Relaxed crystal structures

Mo6N7 (Fm-3m), relaxed in r2SCAN:
{"group": "Fm-3m", "cell": {"a": 8.266}, "sites": [["Mo", "24e", 0.2684, 0, 0], ["N", "24d", 0, 0.25, 0.25], ["N", "4a", 0, 0, 0]]}

MoN (Pm-3m), relaxed in r2SCAN:
{"group": "Pm-3m", "cell": {"a": 4.094}, "sites": [["Mo", "3c", 0, 0.5, 0.5], ["N", "3d", 0.5, 0, 0]]}

Mo6Ni16Si7 (Fm-3m), relaxed in r2SCAN:
{"group": "Fm-3m", "cell": {"a": 11.041}, "sites": [["Mo", "24e", 0.1776, 0, 0], ["Ni", "32f", 0.1712, 0.1712, 0.1712], ["Ni", "32f", 0.3833, 0.3833, 0.3833], ["Si", "4b", 0.5, 0.5, 0.5], ["Si", "24d", 0, 0.25, 0.25]]}

Mo2Ni21B6 (Fm-3m), relaxed in r2SCAN:
{"group": "Fm-3m", "cell": {"a": 10.391}, "sites": [["Mo", "8c", 0.25, 0.25, 0.25], ["Ni", "4a", 0, 0, 0], ["Ni", "32f", 0.3831, 0.3831, 0.3831], ["Ni", "48h", 0, 0.1705, 0.1705], ["B", "24e", 0.2676, 0, 0]]}

Mo3Ni20B6 (Fm-3m), relaxed in r2SCAN:
{"group": "Fm-3m", "cell": {"a": 10.443}, "sites": [["Mo", "8c", 0.25, 0.25, 0.25], ["Mo", "4a", 0, 0, 0], ["Ni", "32f", 0.3833, 0.3833, 0.3833], ["Ni", "48h", 0, 0.171, 0.171], ["B", "24e", 0.2677, 0, 0]]}

MoNi6Si (Fm-3m), relaxed in r2SCAN:
{"group": "Fm-3m", "cell": {"a": 7.08}, "sites": [["Mo", "4a", 0, 0, 0], ["Si", "4b", 0.5, 0.5, 0.5], ["Ni", "24d", 0, 0.25, 0.25]]}

MoNi10B3 (Fm-3m), relaxed in r2SCAN:
{"group": "Fm-3m", "cell": {"a": 10.364}, "sites": [["Mo", "8c", 0.25, 0.25, 0.25], ["Ni", "32f", 0.3827, 0.3827, 0.3827], ["Ni", "48h", 0, 0.1697, 0.1697], ["B", "24e", 0.267, 0, 0]]}

Mo3Ni20B6 (Fm-3m), relaxed in PBEsol:
{"group": "Fm-3m", "cell": {"a": 10.418}, "sites": [["Mo", "8c", 0.25, 0.25, 0.25], ["Mo", "4a", 0, 0, 0], ["Ni", "32f", 0.3835, 0.3835, 0.3835], ["Ni", "48h", 0, 0.171, 0.171], ["B", "24e", 0.2678, 0, 0]]}

Mo6Ni16As7 (Fm-3m), relaxed in r2SCAN:
{"group": "Fm-3m", "cell": {"a": 11.277}, "sites": [["Mo", "24e", 0.1672, 0, 0], ["Ni", "32f", 0.1711, 0.1711, 0.1711], ["Ni", "32f", 0.3834, 0.3834, 0.3834], ["As", "4b", 0.5, 0.5, 0.5], ["As", "24d", 0, 0.25, 0.25]]}

Mo6Ni16Ge7 (Fm-3m), relaxed in r2SCAN:
{"group": "Fm-3m", "cell": {"a": 11.261}, "sites": [["Mo", "24e", 0.1704, 0, 0], ["Ni", "32f", 0.1715, 0.1715, 0.1715], ["Ni", "32f", 0.3826, 0.3826, 0.3826], ["Ge", "4b", 0.5, 0.5, 0.5], ["Ge", "24d", 0, 0.25, 0.25]]}

Mo2Ni21B7 (Fm-3m), relaxed in r2SCAN:
{"group": "Fm-3m", "cell": {"a": 10.442}, "sites": [["Mo", "8c", 0.25, 0.25, 0.25], ["Ni", "4a", 0, 0, 0], ["Ni", "32f", 0.3828, 0.3828, 0.3828], ["Ni", "48h", 0, 0.1705, 0.1705], ["B", "24e", 0.2632, 0, 0], ["B", "4b", 0.5, 0.5, 0.5]]}

Mo3Ni20B6 (Imm2), relaxed in r2SCAN:
{"group": "Imm2", "cell": {"a": 7.473, "b": 10.38, "c": 7.394}, "sites": [["Mo", "4d", 0, 0.2494, 0.5], ["Mo", "2a", 0, 0, 0.3361], ["Ni", "2a", 0, 0, -0.0029], ["Ni", "2a", 0, 0, 0.656], ["Ni", "4c", 0.3431, 0, -0.0005], ["Ni", "8e", 0.1703, 0.1701, 0.1672], ["Ni", "8e", 0.1705, 0.171, 0.828], ["Ni", "4d", 0, 0.3814, 0.7694], ["Ni", "4d", 0, 0.3834, 0.2345], ["Ni", "8e", 0.2311, 0.3821, 0.0041], ["B", "4c", 0.2878, 0, 0.2695], ["B", "4c", 0.2685, 0, 0.7344], ["B", "4d", 0, 0.2652, 0.0005]]}

Mo3Ni20B6 (C2/m), relaxed in r2SCAN:
{"group": "C2/m", "cell": {"a": 8.358, "b": 2.671, "c": 25.759, "beta": 91.81}, "sites": [["Mo", "2a", 0, 0, 0], ["Ni", "4i", 0.7363, 0, 0.0412], ["Ni", "4i", 0.4674, 0, 0.0886], ["Ni", "4i", 0.7613, 0, 0.1353], ["Ni", "4i", 0.0474, 0, 0.1729], ["Ni", "4i", 0.3338, 0, 0.2107], ["Ni", "4i", 0.6272, 0, 0.257], ["Ni", "4i", 0.3586, 0, 0.3049], ["Mo", "4i", 0.0951, 0, 0.3459], ["Ni", "4i", 0.8302, 0, 0.3879], ["Ni", "4i", 0.5605, 0, 0.4324], ["Ni", "4i", 0.8608, 0, 0.4848], ["B", "4i", 0.1442, 0, 0.0925], ["B", "4i", 0.9503, 0, 0.2535], ["B", "4i", 0.2425, 0, 0.4398]]}
